Relaxed surfaces of K3TiTe3 (Cmce)

Miller indices refer to the conventional cell with roughly a = 20.6 Å, b = 7.5 Å, c = 14.3 Å. A slab's termination, or an adsorbate's site, needn't be the most stable one. Unless it was free, the lattice is the bulk crystal's, which may come from another functional.

A (001) slab (12 K, 12 Te and 4 Ti atoms), relaxed in r2SCAN+rVV10:
28
Lattice="7.3976 0 0 3.6988 10.2082 0 0 0 27.5977" pbc="T T F"
K 5.038 0 7.772
Te 6.049 3.147 8.571
K 2.455 3.614 8.575
K 6.154 6.594 8.575
Te 9.747 7.061 8.571
Te 1.703 0 8.888
Ti 7.397 1.593 10.238
Ti 3.698 8.616 10.238
Te 5.667 0 11.519
Te 1.299 3.135 11.971
Te 4.997 7.073 11.971
K 4.945 3.569 12.101
K 8.644 6.64 12.101
K 2.484 0 12.665
K 6.183 0 14.933
K 8.644 3.569 15.497
K 4.945 6.64 15.497
Te 4.997 3.135 15.627
Te 8.696 7.073 15.627
Te 1.968 0 16.079
Ti 3.698 1.593 17.36
Ti 7.397 8.616 17.36
Te 5.401 0 18.71
Te 2.35 3.147 19.026
K 6.154 3.614 19.023
K 2.455 6.594 19.023
Te 6.049 7.061 19.026
K 1.34 0 19.825

A (100) slab (24 K, 24 Te and 8 Ti atoms), relaxed in r2SCAN+rVV10:
56
Lattice="7.3976 0 0 0 14.1407 0 0 0 32.9262" pbc="T T F"
K 1.305 1.917 7.79
K 5.003 5.154 7.79
K 2.394 8.987 7.79
K 6.093 12.224 7.79
Te 5.071 1.643 8.12
Te 1.372 5.427 8.12
Te 6.026 8.713 8.12
Te 2.327 12.498 8.12
Ti 3.699 0 9.671
Ti 0 7.07 9.671
Te 2.008 1.294 11.325
K 6.169 2.364 11.326
K 2.471 4.706 11.326
Te 5.707 5.776 11.325
Te 1.691 8.365 11.325
K 4.927 9.435 11.326
K 1.228 11.777 11.326
Te 5.389 12.846 11.325
Ti 3.699 0 12.967
Ti 0 7.07 12.967
Te 5.016 1.702 14.501
Te 1.317 5.368 14.501
Te 6.08 8.773 14.501
Te 2.381 12.438 14.501
K 1.239 1.83 14.93
K 4.938 5.24 14.93
K 2.46 8.9 14.93
K 6.159 12.311 14.93
K 4.937 1.829 17.997
K 1.238 5.241 17.997
K 6.16 8.9 17.997
K 2.461 12.311 17.997
Te 1.316 1.703 18.426
Te 5.015 5.367 18.426
Te 2.383 8.774 18.426
Te 6.081 12.437 18.426
Ti 0 0 19.959
Ti 3.699 7.07 19.959
Te 5.705 1.293 21.601
K 2.471 2.366 21.6
K 6.169 4.704 21.6
Te 2.006 5.778 21.601
Te 5.391 8.363 21.601
K 1.228 9.436 21.6
K 4.927 11.775 21.6
Te 1.692 12.848 21.601
Ti 0 0 23.255
Ti 3.699 7.07 23.255
Te 1.37 1.645 24.806
Te 5.069 5.425 24.806
Te 2.329 8.715 24.806
Te 6.027 12.496 24.806
K 5.001 1.915 25.136
K 1.302 5.156 25.136
K 6.095 8.985 25.136
K 2.396 12.226 25.136

A (201) slab (24 K, 24 Te and 8 Ti atoms), relaxed in r2SCAN+rVV10:
56
Lattice="7.3976 0 0 3.6988 17.4404 0 0 0 35.8849" pbc="T T F"
K 4.971 16.676 7.844
Te 8.797 16.785 8.155
K 9.774 13.74 9.963
Te 6.028 14.146 10.058
K 6.043 1.875 10.263
Ti 7.4 16.409 10.362
Te 2.031 1.039 10.874
K 6.101 11.205 11.943
Te 9.721 11.222 12.377
Te 9.084 16.285 12.451
Ti 3.698 0.852 12.988
K 4.917 15.45 13.036
Te 5.052 3.096 13.286
K 1.216 3.314 13.682
K 8.678 8.206 14.129
Te 5.067 8.551 14.251
Ti 3.705 10.783 14.589
K 8.623 13.646 14.591
Te 5.391 12.797 15.187
Te 2.39 0.339 15.252
K 6.14 0.486 15.674
K 4.977 5.407 15.883
Te 1.36 5.514 16.369
Te 9.42 10.668 16.695
K 6.186 9.81 17.265
Ti 3.713 12.667 17.282
Te 9.784 14.927 17.57
K 6.179 15.293 17.789
K 2.48 2.389 18.097
Te 6.085 2.755 18.315
Ti 7.412 5.015 18.603
K 2.487 7.872 18.621
Te 5.722 7.014 19.19
Te 5.059 12.168 19.517
K 8.676 12.275 20.002
K 9.839 17.195 20.212
Te 6.089 17.343 20.633
Te 1.692 4.885 20.699
K 4.924 4.035 21.294
Ti 7.404 6.899 21.297
Te 8.766 9.13 21.635
K 4.98 9.476 21.756
K 4.915 14.367 22.204
Te 8.751 14.585 22.599
K 1.219 2.232 22.849
Ti 7.397 16.829 22.897
Te 5.386 1.397 23.434
Te 6.023 6.46 23.509
K 2.402 6.477 23.942
Te 5.729 16.642 25.011
Ti 3.702 1.272 25.523
K 9.741 15.806 25.623
Te 2.329 3.536 25.827
K 6.075 3.942 25.923
Te 5.098 0.897 27.73
K 1.271 1.007 28.041

A (203) slab (36 K, 36 Te and 12 Ti atoms), relaxed in r2SCAN+rVV10 with the first 56 atoms held:
84
Lattice="7.3976 0 0 3.6988 33.7317 0 0 0 32.5257" pbc="T T F"
Te 9.186 33.23 12.001
K 4.903 6.773 12.059
Te 1.26 7.154 12.292
Ti 7.398 20.048 12.383
Te 6.137 25.079 12.781
K 2.483 10.309 12.938
K 9.893 25.503 12.92
K 4.903 17.496 13.186
K 4.914 32.69 13.169
Te 8.658 17.921 13.326
Ti 7.398 22.952 13.724
Te 2.438 2.114 13.815
K 6.194 2.495 14.047
Te 5.609 9.77 14.106
Te 5.609 20.998 14.141
K 6.194 28.273 14.199
Te 9.836 28.654 14.431
Ti 7.398 7.816 14.522
Te 8.658 12.847 14.92
K 4.903 13.271 15.06
K 8.613 31.809 15.078
K 2.495 5.264 15.326
K 2.483 20.459 15.308
Te 6.137 5.689 15.466
Ti 7.398 10.72 15.864
Te 8.658 23.613 15.955
K 4.903 23.995 16.187
Te 5.487 31.27 16.245
Te 1.788 8.766 16.28
K 8.601 16.041 16.339
Te 4.959 16.422 16.571
Ti 3.699 29.315 16.662
Te 6.137 0.615 17.06
K 2.495 1.039 17.2
K 6.182 19.577 17.218
K 4.914 8.227 17.448
K 8.601 26.764 17.466
Te 4.959 27.189 17.605
Ti 3.699 32.22 18.003
Te 6.137 11.381 18.094
K 2.495 11.763 18.327
Te 9.308 19.038 18.385
Te 9.308 30.266 18.42
K 6.194 3.809 18.479
Te 2.438 4.19 18.711
Ti 3.699 17.084 18.802
Te 4.959 22.115 19.2
K 8.601 22.539 19.34
K 1.215 7.345 19.357
K 6.194 14.532 19.605
K 6.182 29.727 19.588
Te 2.438 14.957 19.745
Ti 3.699 19.988 20.143
Te 4.959 32.881 20.234
Te 5.487 6.806 20.525
K 8.601 33.263 20.466
K 4.979 31.263 7.929
Te 8.769 31.526 8.088
K 6.039 1.038 8.661
Te 2.017 0.602 9.665
K 2.412 19.024 10.08
Te 6.04 19.274 10.237
Ti 7.409 32.298 10.223
Te 5.041 3.594 10.708
K 5.086 22.513 10.793
K 1.24 3.979 10.919
K 9.831 29.828 11.128
Te 6.09 30.188 11.149
Ti 3.716 1.465 11.571
Te 9.121 22.063 11.845
Te 5.423 17.972 20.68
Ti 3.716 4.839 20.955
Te 2.391 9.849 21.376
K 6.133 10.208 21.398
K 1.24 2.325 21.607
K 8.785 17.522 21.733
Te 5.042 2.71 21.818
Ti 3.71 7.738 22.302
Te 2.34 20.762 22.288
K 6.112 21.012 22.445
Te 2.017 5.703 22.86
K 6.039 5.267 23.865
Te 5.071 8.511 24.436
K 1.281 8.773 24.598
